Relaxed point defects in BeGeN2 (Pna21)

Each is one defect in a periodic cell, named by the atoms that it adds and removes. Nearby atoms may have rearranged, and its site needn't be the most stable one. Unless it was free, the lattice is the bulk crystal's, which may come from another functional.

One interstitial H atom (Be32Ge32HN64, charge +1), loosely relaxed in r2SCAN:
129
Lattice="0 5.9063 -9.6753 0 -5.9063 -9.6753 -10.2882 5.9063 0" pbc="T T T"
N -2.197 2.276 -17.582
N -4.676 3.756 -17.471
N -7.256 5.123 -17.48
N -9.938 6.593 -17.336
Be -0.446 -0.782 -16.853
Ge -3.035 0.738 -16.915
Ge -5.604 2.226 -16.927
Be -8.124 3.698 -16.922
N -8.078 3.647 -15.169
N -2.938 3.638 -15.165
N -5.514 5.233 -15.164
N -0.379 -0.68 -15.134
N -5.601 2.167 -15.054
N -3.032 0.802 -15.042
N -0.472 2.183 -14.999
N -8.177 6.704 -15.022
Ge -2.115 -0.732 -14.488
Be -4.726 0.747 -14.504
Be -7.283 2.231 -14.523
Be -2.167 2.224 -14.478
Ge -9.808 3.698 -14.512
Ge -4.672 3.697 -14.509
Ge -7.239 5.174 -14.488
Be -9.877 6.651 -14.478
N -7.314 2.307 -12.768
N -4.764 0.689 -12.743
N -2.199 2.28 -12.729
N -9.911 6.597 -12.729
N -4.77 6.595 -12.744
N -7.339 8.186 -12.736
N -2.101 -0.788 -12.618
N -9.802 3.773 -12.64
N -4.662 3.762 -12.633
N -7.24 5.122 -12.619
N -2.1 5.121 -12.637
N -9.812 9.658 -12.616
Ge -8.103 0.752 -12.168
Ge -0.488 -3.624 -12.146
Be -2.991 -2.202 -12.081
Be -5.541 -0.736 -12.091
Be -0.406 -0.723 -12.08
Ge -3.033 0.74 -12.075
Ge -5.585 2.235 -12.088
Ge -0.464 2.223 -12.075
Be -8.114 3.708 -12.083
Be -2.979 3.7 -12.082
Be -5.548 5.176 -12.081
Ge -8.174 6.65 -12.076
Be -9.855 0.715 -10.383
N -0.457 -3.759 -10.258
N -2.938 -2.273 -10.323
N -5.516 -0.674 -10.329
N -0.367 -0.692 -10.318
N -8.177 0.794 -10.276
N -8.085 3.636 -10.324
N -2.94 3.641 -10.32
N -5.512 5.232 -10.322
N -0.385 5.195 -10.344
N -8.086 9.543 -10.321
N -3.036 0.797 -10.202
N -5.611 2.165 -10.214
N -0.464 2.16 -10.201
N -8.181 6.703 -10.203
N -3.033 6.704 -10.214
N -5.607 8.072 -10.209
Be -2.16 -3.697 -9.674
Ge -4.675 -2.212 -9.669
Ge -7.251 -0.731 -9.682
Ge -2.105 -0.733 -9.665
Be -4.73 0.744 -9.666
Be -7.303 2.221 -9.683
Be -2.158 2.217 -9.66
Ge -9.816 3.678 -9.671
Ge -4.677 3.694 -9.667
Ge -7.245 5.177 -9.664
Ge -2.115 5.177 -9.66
Be -9.871 6.642 -9.661
Be -4.729 6.652 -9.665
Be -7.297 8.121 -9.663
Ge -9.814 9.584 -9.655
H -10.005 0.747 -8.667
N -4.773 0.687 -7.907
N -7.346 2.273 -7.915
N -2.196 2.277 -7.9
N -9.911 6.59 -7.9
N -4.765 6.594 -7.907
N -7.341 8.185 -7.903
N -2.1 -0.788 -7.789
N -9.819 3.745 -7.793
N -4.673 3.753 -7.794
N -7.247 5.117 -7.788
N -2.099 5.118 -7.787
N -9.824 9.659 -7.78
Be -2.993 -2.202 -7.251
Ge -3.038 0.74 -7.251
Ge -5.601 2.228 -7.25
Be -5.548 5.173 -7.251
Ge -0.511 -3.609 -7.168
Be -5.549 -0.734 -7.25
Be -0.407 -0.724 -7.247
Ge -8.118 0.746 -7.2
Ge -0.465 2.215 -7.241
Be -8.125 3.697 -7.248
Be -2.984 3.695 -7.246
Ge -8.177 6.649 -7.246
N -0.365 -0.673 -5.476
N -8.086 3.631 -5.491
N -2.941 3.641 -5.489
N -5.502 5.231 -5.495
N -3.039 0.8 -5.377
N -5.612 2.168 -5.375
N -0.458 2.163 -5.36
N -8.179 6.703 -5.364
Ge -7.235 5.166 -4.853
Ge -2.109 -0.727 -4.837
Be -4.73 0.747 -4.83
Be -7.296 2.22 -4.815
Be -2.168 2.221 -4.841
Ge -9.807 3.706 -4.807
Ge -4.674 3.692 -4.829
Be -9.872 6.648 -4.833
N -2.217 2.284 -3.084
N -4.671 3.754 -2.955
N -7.229 5.103 -2.978
N -9.903 6.604 -3
Be -0.432 -0.774 -2.44
Ge -3.038 0.74 -2.415
Ge -5.604 2.226 -2.408
Be -8.122 3.694 -2.407

One interstitial H atom (Be32Ge32HN64, charge -1), loosely relaxed in r2SCAN:
129
Lattice="0 5.9063 -9.6753 0 -5.9063 -9.6753 -10.2882 5.9063 0" pbc="T T T"
N -2.203 2.263 -17.58
N -9.916 6.569 -17.582
N -4.674 3.739 -17.473
N -7.245 5.104 -17.476
Be -0.406 -0.75 -16.932
Ge -3.039 0.731 -16.932
Ge -5.61 2.208 -16.935
Be -8.127 3.678 -16.935
N -0.371 -0.689 -15.173
N -8.087 3.625 -15.177
N -2.943 3.628 -15.161
N -5.513 5.22 -15.174
N -3.038 0.788 -15.056
N -5.606 2.154 -15.058
N -8.181 6.695 -15.062
N -0.476 2.141 -15.034
Ge -2.107 -0.741 -14.519
Be -4.726 0.732 -14.505
Be -7.299 2.199 -14.519
Be -2.158 2.205 -14.5
Ge -9.821 3.681 -14.51
Ge -4.68 3.685 -14.507
Ge -7.251 5.164 -14.523
Be -9.879 6.638 -14.507
N -7.33 2.249 -12.779
N -9.912 6.586 -12.761
N -7.331 8.185 -12.772
N -2.114 -0.799 -12.651
N -4.767 0.677 -12.748
N -2.2 2.268 -12.742
N -7.246 5.108 -12.656
N -4.77 6.581 -12.746
N -9.814 3.746 -12.645
N -4.678 3.741 -12.632
N -2.105 5.108 -12.627
N -9.82 9.648 -12.634
Ge -0.451 -3.673 -12.052
Be -2.98 -2.221 -12.088
Be -5.552 -0.743 -12.091
Be -0.422 -0.743 -12.106
Ge -8.178 0.731 -12.09
Ge -3.034 0.729 -12.086
Ge -5.609 2.212 -12.086
Ge -0.461 2.21 -12.083
Be -8.111 3.666 -12.109
Be -2.987 3.688 -12.08
Be -5.571 5.162 -12.071
Ge -8.168 6.646 -12.116
N -0.428 -0.672 -10.392
N -8.036 3.541 -10.413
N -2.947 -2.281 -10.329
N -5.512 -0.687 -10.33
N -2.957 3.635 -10.323
N -5.565 5.225 -10.316
N -0.372 5.229 -10.327
N -8.151 6.76 -10.278
N -8.087 9.542 -10.336
N -0.445 -3.706 -10.186
N -8.18 0.778 -10.217
N -3.048 0.791 -10.213
N -5.597 2.145 -10.215
N -0.47 2.157 -10.212
N -3.041 6.696 -10.212
N -5.607 8.067 -10.219
Be -2.136 -3.688 -9.667
Ge -4.675 -2.225 -9.673
Ge -7.248 -0.742 -9.677
Ge -2.109 -0.741 -9.682
Be -4.726 0.737 -9.674
Be -9.879 0.762 -9.668
Be -7.295 2.197 -9.697
Be -2.164 2.211 -9.671
Ge -4.706 3.704 -9.675
Ge -2.107 5.168 -9.672
Be -9.848 6.599 -9.679
Be -4.758 6.625 -9.673
Be -7.299 8.118 -9.693
Ge -9.823 9.59 -9.678
Ge -9.738 3.794 -9.631
Ge -7.372 5.144 -9.641
H -8.948 5.121 -9.054
N -4.767 0.672 -7.91
N -7.339 2.267 -7.916
N -2.198 2.268 -7.909
N -9.922 6.591 -7.89
N -4.768 6.58 -7.909
N -7.345 8.165 -7.917
N -2.104 -0.803 -7.799
N -4.664 3.739 -7.795
N -2.103 5.106 -7.795
N -9.818 9.647 -7.801
N -9.836 3.698 -7.732
N -7.176 5.099 -7.736
Be -2.981 -2.222 -7.251
Be -5.552 -0.747 -7.256
Ge -8.178 0.731 -7.262
Ge -3.031 0.729 -7.254
Ge -5.604 2.215 -7.261
Be -2.983 3.681 -7.255
Ge -8.172 6.612 -7.256
Ge -0.473 -3.714 -7.239
Be -0.409 -0.76 -7.238
Ge -0.463 2.216 -7.246
Be -8.122 3.686 -7.231
Be -5.538 5.162 -7.237
N -0.375 -0.687 -5.477
N -8.082 3.623 -5.479
N -2.94 3.622 -5.492
N -5.501 5.22 -5.473
N -3.037 0.789 -5.376
N -5.604 2.152 -5.384
N -0.468 2.156 -5.372
N -8.184 6.691 -5.375
Ge -2.109 -0.739 -4.825
Be -4.73 0.732 -4.832
Be -7.295 2.211 -4.839
Be -2.151 2.208 -4.824
Ge -9.821 3.675 -4.836
Ge -4.673 3.678 -4.83
Ge -7.246 5.165 -4.837
Be -9.876 6.643 -4.824
N -2.188 2.269 -3.064
N -9.916 6.592 -3.062
N -4.67 3.739 -2.957
N -7.244 5.109 -2.961
Be -0.408 -0.739 -2.41
Ge -3.035 0.736 -2.41
Ge -5.608 2.213 -2.416
Be -8.123 3.689 -2.422

One interstitial F atom (Be32FGe32N64, charge -1), loosely relaxed in r2SCAN:
129
Lattice="0 5.9063 -9.6753 0 -5.9063 -9.6753 -10.2882 5.9063 0" pbc="T T T"
N -2.201 2.271 -17.587
N -9.936 6.566 -17.577
N -4.677 3.743 -17.475
N -7.255 5.085 -17.468
Be -0.43 -0.741 -16.93
Ge -3.036 0.729 -16.937
Ge -5.614 2.213 -16.937
Be -8.121 3.684 -16.932
N -0.379 -0.68 -15.169
N -8.091 3.632 -15.167
N -2.939 3.635 -15.175
N -5.522 5.226 -15.174
N -3.036 0.793 -15.063
N -5.612 2.157 -15.063
N -0.466 2.159 -15.051
N -8.207 6.67 -15.002
Ge -2.109 -0.733 -14.505
Be -4.726 0.726 -14.526
Be -7.31 2.215 -14.502
Be -2.159 2.213 -14.513
Ge -9.831 3.687 -14.521
Ge -4.677 3.69 -14.527
Ge -7.249 5.16 -14.49
Be -9.885 6.637 -14.486
N -4.756 0.657 -12.793
N -7.337 2.278 -12.758
N -2.199 2.271 -12.754
N -4.765 6.596 -12.768
N -9.841 3.75 -12.658
N -4.665 3.75 -12.662
N -9.925 6.589 -12.737
N -7.345 8.182 -12.746
N -2.104 -0.793 -12.633
N -7.246 5.117 -12.629
N -2.101 5.116 -12.64
N -9.824 9.654 -12.629
Ge -0.467 -3.685 -12.086
Be -2.986 -2.215 -12.091
Be -5.553 -0.742 -12.1
Be -0.419 -0.738 -12.087
Ge -8.172 0.748 -12.083
Ge -3.039 0.734 -12.093
Ge -5.584 2.204 -12.134
Ge -0.47 2.221 -12.083
Be -8.153 3.703 -12.107
Be -2.98 3.694 -12.094
Be -5.543 5.177 -12.091
Ge -8.185 6.644 -12.086
N -8.189 3.681 -10.416
N -5.481 5.275 -10.378
N -2.945 -2.275 -10.33
N -5.514 -0.694 -10.337
N -0.389 -0.668 -10.329
N -5.489 2.073 -10.32
N -2.919 3.639 -10.342
N -0.363 5.233 -10.329
N -8.086 9.554 -10.329
N -0.482 -3.749 -10.212
N -8.18 0.81 -10.21
N -3.022 0.787 -10.221
N -0.466 2.167 -10.211
N -8.193 6.723 -10.217
N -3.029 6.703 -10.218
N -5.614 8.069 -10.219
Be -2.16 -3.696 -9.674
Ge -4.681 -2.222 -9.675
Ge -7.248 -0.717 -9.668
Ge -2.11 -0.736 -9.671
Be -9.87 0.744 -9.664
Be -4.709 0.723 -9.703
Be -2.157 2.22 -9.674
Ge -9.848 3.698 -9.681
Ge -4.674 3.679 -9.678
Ge -7.246 5.176 -9.675
Ge -2.099 5.171 -9.674
Be -4.731 6.642 -9.694
Be -9.876 6.652 -9.671
Be -7.312 8.127 -9.675
Ge -9.819 9.601 -9.672
Be -7.278 2.283 -9.647
F -6.448 3.583 -9
N -4.781 0.675 -7.919
N -2.194 2.268 -7.913
N -9.93 6.595 -7.909
N -4.77 6.585 -7.918
N -7.35 8.193 -7.911
N -2.111 -0.792 -7.795
N -7.416 2.164 -7.782
N -9.835 3.748 -7.799
N -2.097 5.112 -7.799
N -7.299 5.193 -7.756
N -9.823 9.653 -7.794
N -4.564 3.73 -7.742
Ge -0.464 -3.693 -7.255
Be -2.984 -2.216 -7.257
Be -5.564 -0.74 -7.258
Be -0.416 -0.737 -7.253
Ge -3.05 0.741 -7.263
Ge -5.622 2.223 -7.253
Ge -0.473 2.218 -7.256
Be -5.551 5.162 -7.253
Ge -8.22 0.663 -7.193
Be -8.148 3.687 -7.231
Be -2.962 3.682 -7.229
Ge -8.206 6.678 -7.229
N -0.373 -0.677 -5.489
N -8.094 3.639 -5.473
N -2.929 3.629 -5.469
N -5.521 5.22 -5.496
N -3.042 0.795 -5.385
N -5.612 2.158 -5.369
N -0.472 2.157 -5.381
N -8.199 6.719 -5.354
Ge -2.108 -0.73 -4.839
Be -4.734 0.745 -4.839
Be -7.308 2.208 -4.83
Be -2.159 2.212 -4.827
Ge -9.827 3.691 -4.828
Ge -4.676 3.686 -4.839
Ge -7.257 5.184 -4.836
Be -9.877 6.65 -4.82
N -2.2 2.27 -3.071
N -9.914 6.592 -3.064
N -4.675 3.744 -2.962
N -7.248 5.12 -2.959
Be -0.408 -0.734 -2.411
Ge -3.038 0.735 -2.416
Ge -5.609 2.218 -2.419
Be -8.125 3.699 -2.411

One interstitial F atom (Be32FGe32N64, charge +1), loosely relaxed in r2SCAN:
129
Lattice="0 5.9063 -9.6753 0 -5.9063 -9.6753 -10.2882 5.9063 0" pbc="T T T"
N -2.226 2.303 -17.582
N -9.94 6.61 -17.573
N -4.71 3.735 -17.456
N -7.278 5.114 -17.439
Be -0.418 -0.722 -16.915
Ge -3.052 0.759 -16.927
Ge -5.631 2.201 -16.907
Be -8.141 3.684 -16.897
N -0.362 -0.673 -15.167
N -2.952 3.661 -15.171
N -3.033 0.803 -15.054
N -0.465 2.176 -15.054
N -8.087 3.622 -15.131
N -5.531 5.207 -15.127
N -5.607 2.148 -15.035
N -8.193 6.691 -15.018
Ge -2.101 -0.747 -14.555
Be -4.737 0.709 -14.547
Be -7.282 2.208 -14.468
Be -2.14 2.251 -14.538
Ge -9.827 3.692 -14.496
Ge -4.677 3.678 -14.484
Ge -7.262 5.161 -14.464
Be -9.882 6.657 -14.492
N -4.734 0.6 -12.815
N -2.161 2.324 -12.797
N -2.089 -0.805 -12.672
N -7.252 2.263 -12.665
N -9.918 6.6 -12.737
N -4.778 6.568 -12.732
N -7.356 8.177 -12.734
N -4.637 3.721 -12.598
N -9.82 3.76 -12.624
N -7.246 5.104 -12.593
N -2.087 5.155 -12.64
N -9.811 9.686 -12.631
Ge -2.979 0.755 -12.265
Ge -0.472 -3.666 -12.079
Be -3.004 -2.201 -12.101
Be -5.556 -0.771 -12.093
Be -0.429 -0.717 -12.103
Ge -8.165 0.747 -12.071
Ge -5.461 2.131 -12.077
Ge -0.439 2.249 -12.096
Be -2.923 3.74 -12.089
Be -5.547 5.131 -12.056
Ge -8.184 6.637 -12.069
Be -8.139 3.697 -12.048
N -3.021 1.071 -10.385
N -3.003 -2.205 -10.331
N -5.572 -0.723 -10.301
N -0.507 -0.577 -10.335
N -4.37 1.727 -10.317
N -8.283 3.717 -10.3
N -2.782 3.761 -10.338
N -5.486 5.125 -10.302
N -0.331 5.287 -10.325
N -8.094 9.54 -10.32
N -0.518 -3.703 -10.201
N -8.219 0.802 -10.192
N -0.426 2.201 -10.219
F -6.284 2.609 -10.19
N -8.185 6.687 -10.197
N -3.056 6.755 -10.209
N -5.636 8.025 -10.21
Be -2.19 -3.646 -9.666
Ge -2.224 -0.655 -9.664
Be -9.893 0.778 -9.655
Be -2.04 2.351 -9.693
Ge -4.488 3.624 -9.669
Ge -9.977 3.789 -9.65
Ge -7.255 5.142 -9.661
Ge -2.049 5.285 -9.655
Be -4.741 6.606 -9.663
Be -9.887 6.682 -9.659
Be -7.323 8.104 -9.657
Ge -9.819 9.638 -9.662
Ge -4.727 -2.268 -9.649
Ge -7.316 -0.74 -9.636
Be -7.67 2.29 -9.577
Be -4.945 0.527 -9.462
N -7.417 2.278 -7.874
N -2.209 2.29 -7.932
N -9.929 6.603 -7.903
N -4.786 6.578 -7.905
N -7.36 8.179 -7.895
N -2.165 -0.744 -7.804
N -4.834 0.649 -7.835
N -4.681 3.71 -7.815
N -9.879 3.79 -7.781
N -7.262 5.108 -7.786
N -2.109 5.142 -7.785
N -9.831 9.67 -7.786
Be -2.986 3.702 -7.252
Be -5.57 5.151 -7.268
Ge -0.488 -3.663 -7.247
Be -3.02 -2.194 -7.246
Be -5.596 -0.773 -7.187
Be -0.439 -0.703 -7.238
Ge -8.22 0.727 -7.206
Ge -3.068 0.78 -7.227
Ge -5.668 2.231 -7.242
Ge -0.473 2.234 -7.244
Be -8.171 3.718 -7.231
Ge -8.192 6.641 -7.239
N -0.388 -0.653 -5.489
N -8.106 3.643 -5.48
N -2.959 3.631 -5.504
N -5.528 5.205 -5.511
N -3.062 0.819 -5.367
N -5.637 2.156 -5.374
N -0.481 2.172 -5.372
N -8.183 6.707 -5.358
Ge -2.117 -0.707 -4.831
Be -4.753 0.732 -4.818
Be -7.328 2.216 -4.814
Be -2.168 2.228 -4.822
Ge -9.837 3.714 -4.83
Ge -4.693 3.68 -4.834
Ge -7.256 5.173 -4.826
Be -9.879 6.665 -4.82
N -2.208 2.295 -3.066
N -9.898 6.623 -3.062
N -4.688 3.726 -2.957
N -7.241 5.118 -2.946
Be -0.395 -0.701 -2.412
Ge -3.041 0.756 -2.411
Ge -5.623 2.198 -2.413
Be -8.126 3.702 -2.41

One interstitial F atom (Be32FGe32N64, atomic moments summing to 0.7 μB), loosely relaxed in r2SCAN:
129
Lattice="0 5.9063 -9.6753 0 -5.9063 -9.6753 -10.2882 5.9063 0" pbc="T T T"
N -2.217 2.279 -17.587
N -9.954 6.577 -17.565
N -4.688 3.755 -17.47
N -7.265 5.106 -17.448
Be -0.438 -0.742 -16.917
Ge -3.048 0.738 -16.936
Ge -5.613 2.219 -16.931
Be -8.13 3.677 -16.918
N -0.379 -0.678 -15.161
N -8.094 3.627 -15.152
N -2.929 3.645 -15.179
N -5.534 5.242 -15.177
N -3.036 0.795 -15.066
N -5.607 2.167 -15.057
N -0.47 2.164 -15.038
N -8.212 6.667 -14.978
Ge -4.667 3.714 -14.557
Ge -2.113 -0.736 -14.514
Be -4.717 0.719 -14.544
Be -7.302 2.218 -14.512
Be -2.158 2.218 -14.508
Ge -9.837 3.688 -14.511
Ge -7.253 5.155 -14.475
Be -9.892 6.641 -14.468
N -4.737 0.642 -12.816
N -4.778 6.595 -12.761
N -7.317 2.292 -12.711
N -2.196 2.277 -12.749
N -4.643 3.784 -12.693
N -9.922 6.591 -12.723
N -7.35 8.184 -12.735
N -2.099 -0.801 -12.646
N -9.834 3.754 -12.645
N -7.248 5.108 -12.605
N -2.087 5.14 -12.646
N -9.823 9.663 -12.615
Ge -5.532 2.218 -12.237
Ge -0.468 -3.676 -12.084
Be -2.987 -2.213 -12.097
Be -5.546 -0.74 -12.098
Be -0.425 -0.73 -12.089
Ge -3.017 0.725 -12.104
Ge -8.166 0.76 -12.064
Ge -0.464 2.226 -12.075
Be -8.168 3.704 -12.073
Be -2.944 3.718 -12.105
Be -5.547 5.172 -12.095
Ge -8.183 6.644 -12.071
N -4.953 2.062 -10.486
N -2.954 -2.271 -10.329
N -5.511 -0.681 -10.328
N -0.418 -0.64 -10.33
N -8.277 3.689 -10.348
N -2.825 3.69 -10.344
N -5.496 5.219 -10.347
N -0.329 5.258 -10.324
N -8.07 9.562 -10.316
N -0.501 -3.743 -10.205
N -8.174 0.824 -10.183
N -2.973 0.789 -10.23
N -0.437 2.176 -10.204
N -8.174 6.694 -10.201
N -3.042 6.707 -10.219
N -5.614 8.063 -10.216
Be -2.18 -3.692 -9.673
Ge -4.686 -2.227 -9.669
Ge -2.125 -0.735 -9.663
Be -4.642 0.667 -9.676
Be -2.111 2.234 -9.673
Ge -9.939 3.737 -9.651
Ge -4.548 3.732 -9.685
Ge -7.258 5.125 -9.682
Ge -2.055 5.218 -9.665
Be -4.742 6.639 -9.684
Be -9.87 6.656 -9.663
Be -7.301 8.116 -9.666
Ge -9.804 9.613 -9.66
Ge -7.241 -0.712 -9.642
Be -9.885 0.749 -9.648
Be -7.702 2.292 -9.485
F -6.362 3.016 -9.442
N -4.807 0.702 -7.935
N -2.199 2.276 -7.916
N -9.922 6.582 -7.905
N -4.784 6.584 -7.918
N -7.35 8.17 -7.905
N -2.131 -0.777 -7.793
N -4.638 3.737 -7.794
N -9.875 3.764 -7.777
N -7.262 5.087 -7.796
N -2.109 5.121 -7.794
N -9.824 9.655 -7.784
N -7.507 2.223 -7.741
Be -2.989 -2.205 -7.253
Be -5.578 -0.725 -7.251
Ge -3.066 0.758 -7.26
Ge -5.679 2.239 -7.282
Ge -0.468 2.215 -7.253
Be -5.556 5.15 -7.268
Ge -8.183 6.625 -7.256
Ge -0.488 -3.685 -7.237
Be -0.435 -0.726 -7.231
Ge -8.248 0.667 -7.159
Be -8.186 3.69 -7.196
Be -2.983 3.691 -7.244
N -0.375 -0.665 -5.479
N -2.948 3.634 -5.49
N -8.106 3.653 -5.453
N -5.528 5.218 -5.509
N -3.057 0.809 -5.387
N -5.633 2.167 -5.395
N -0.473 2.158 -5.38
N -8.18 6.707 -5.375
Ge -2.112 -0.711 -4.846
Be -4.748 0.755 -4.847
Be -7.321 2.215 -4.822
Be -2.166 2.221 -4.834
Ge -9.836 3.701 -4.811
Ge -4.689 3.682 -4.847
Ge -7.254 5.183 -4.816
Be -9.87 6.655 -4.825
N -2.2 2.276 -3.074
N -9.898 6.608 -3.06
N -4.679 3.744 -2.967
N -7.242 5.132 -2.936
Be -0.395 -0.72 -2.409
Ge -3.046 0.746 -2.421
Ge -5.612 2.22 -2.417
Be -8.123 3.703 -2.401

One interstitial Cl atom (Be32ClGe32N64, charge -1), loosely relaxed in r2SCAN:
129
Lattice="0 5.9063 -9.6753 0 -5.9063 -9.6753 -10.2882 5.9063 0" pbc="T T T"
N -2.22 2.259 -17.581
N -4.691 3.737 -17.479
N -7.266 5.115 -17.461
N -9.972 6.562 -17.542
Ge -5.618 2.198 -16.951
Be -0.454 -0.755 -16.881
Ge -3.052 0.721 -16.92
Be -8.132 3.676 -16.918
N -8.104 3.622 -15.153
N -2.924 3.629 -15.187
N -5.55 5.251 -15.21
N -0.403 -0.689 -15.128
N -3.039 0.798 -15.065
N -5.616 2.161 -15.082
N -0.469 2.154 -15.021
N -8.221 6.652 -14.964
Be -4.715 0.687 -14.571
Ge -4.673 3.722 -14.605
Be -7.318 2.206 -14.515
Be -2.161 2.207 -14.486
Ge -9.843 3.686 -14.485
Ge -7.254 5.141 -14.471
Ge -2.144 -0.724 -14.446
Be -9.903 6.625 -14.449
N -4.764 0.569 -12.904
N -2.158 2.285 -12.759
N -4.667 3.819 -12.782
N -4.782 6.584 -12.756
N -7.329 2.268 -12.725
N -9.921 6.576 -12.707
N -7.354 8.164 -12.728
N -2.141 -0.747 -12.586
N -9.837 3.742 -12.615
N -7.257 5.083 -12.601
N -2.095 5.129 -12.638
N -9.819 9.656 -12.592
Ge -5.499 2.195 -12.316
Ge -0.484 -3.689 -12.075
Be -2.992 -2.185 -12.083
Be -5.551 -0.745 -12.123
Be -0.458 -0.732 -12.07
Ge -8.194 0.742 -12.054
Ge -0.46 2.213 -12.06
Be -8.154 3.665 -12.055
Be -2.952 3.677 -12.087
Be -5.554 5.14 -12.118
Ge -8.183 6.62 -12.065
Ge -3.119 0.864 -11.967
N -4.373 2.069 -10.909
N -5.498 5.123 -10.352
N -2.952 -2.308 -10.317
N -5.503 -0.684 -10.347
N -0.373 -0.674 -10.317
N -8.244 3.638 -10.29
N -2.731 3.707 -10.31
N -0.361 5.229 -10.318
N -8.065 9.532 -10.309
N -0.514 -3.754 -10.191
N -8.384 0.696 -10.183
N -0.397 2.15 -10.188
N -8.153 6.653 -10.193
N -3.054 6.695 -10.212
N -5.612 8.035 -10.212
N -2.831 0.684 -10.101
Cl -6.293 2.053 -9.859
Be -4.518 0.705 -9.758
Ge -4.495 3.604 -9.795
Be -2.198 -3.712 -9.666
Ge -4.69 -2.233 -9.681
Ge -7.255 -0.72 -9.663
Ge -7.242 5.091 -9.667
Be -4.735 6.594 -9.682
Be -7.3 8.093 -9.666
Ge -9.803 9.608 -9.658
Ge -2.063 -0.828 -9.608
Be -9.965 0.688 -9.641
Be -2.062 2.194 -9.634
Ge -9.929 3.719 -9.634
Ge -2.059 5.223 -9.631
Be -9.856 6.631 -9.649
Be -7.977 2.194 -9.373
N -4.762 0.678 -7.936
N -2.179 2.27 -7.883
N -4.671 3.691 -7.871
N -9.916 6.569 -7.887
N -4.783 6.558 -7.924
N -7.357 8.16 -7.909
N -9.878 3.745 -7.757
N -7.265 5.067 -7.79
N -2.115 5.11 -7.766
N -9.822 9.655 -7.775
N -2.096 -0.827 -7.736
N -7.546 2.258 -7.688
Be -5.572 -0.724 -7.277
Ge -3.04 0.732 -7.259
Ge -5.672 2.204 -7.292
Be -5.563 5.114 -7.297
Ge -8.174 6.614 -7.251
Ge -0.498 -3.7 -7.211
Be -2.981 -2.226 -7.24
Be -0.43 -0.744 -7.201
Ge -0.454 2.212 -7.232
Be -8.202 3.7 -7.153
Be -2.995 3.677 -7.248
Ge -8.259 0.663 -7.143
N -0.375 -0.677 -5.459
N -2.958 3.638 -5.481
N -5.54 5.186 -5.544
N -3.053 0.795 -5.378
N -5.641 2.15 -5.399
N -0.472 2.153 -5.361
N -8.118 3.65 -5.425
N -8.184 6.696 -5.374
Be -4.75 0.743 -4.851
Ge -2.118 -0.729 -4.829
Be -7.326 2.204 -4.816
Be -2.174 2.217 -4.827
Ge -9.845 3.692 -4.783
Ge -4.699 3.668 -4.847
Ge -7.251 5.176 -4.811
Be -9.88 6.646 -4.812
N -2.213 2.279 -3.066
N -9.919 6.597 -3.062
N -4.693 3.724 -2.969
N -7.261 5.119 -2.934
Be -0.415 -0.733 -2.395
Ge -3.047 0.732 -2.416
Ge -5.615 2.206 -2.411
Be -8.128 3.689 -2.393
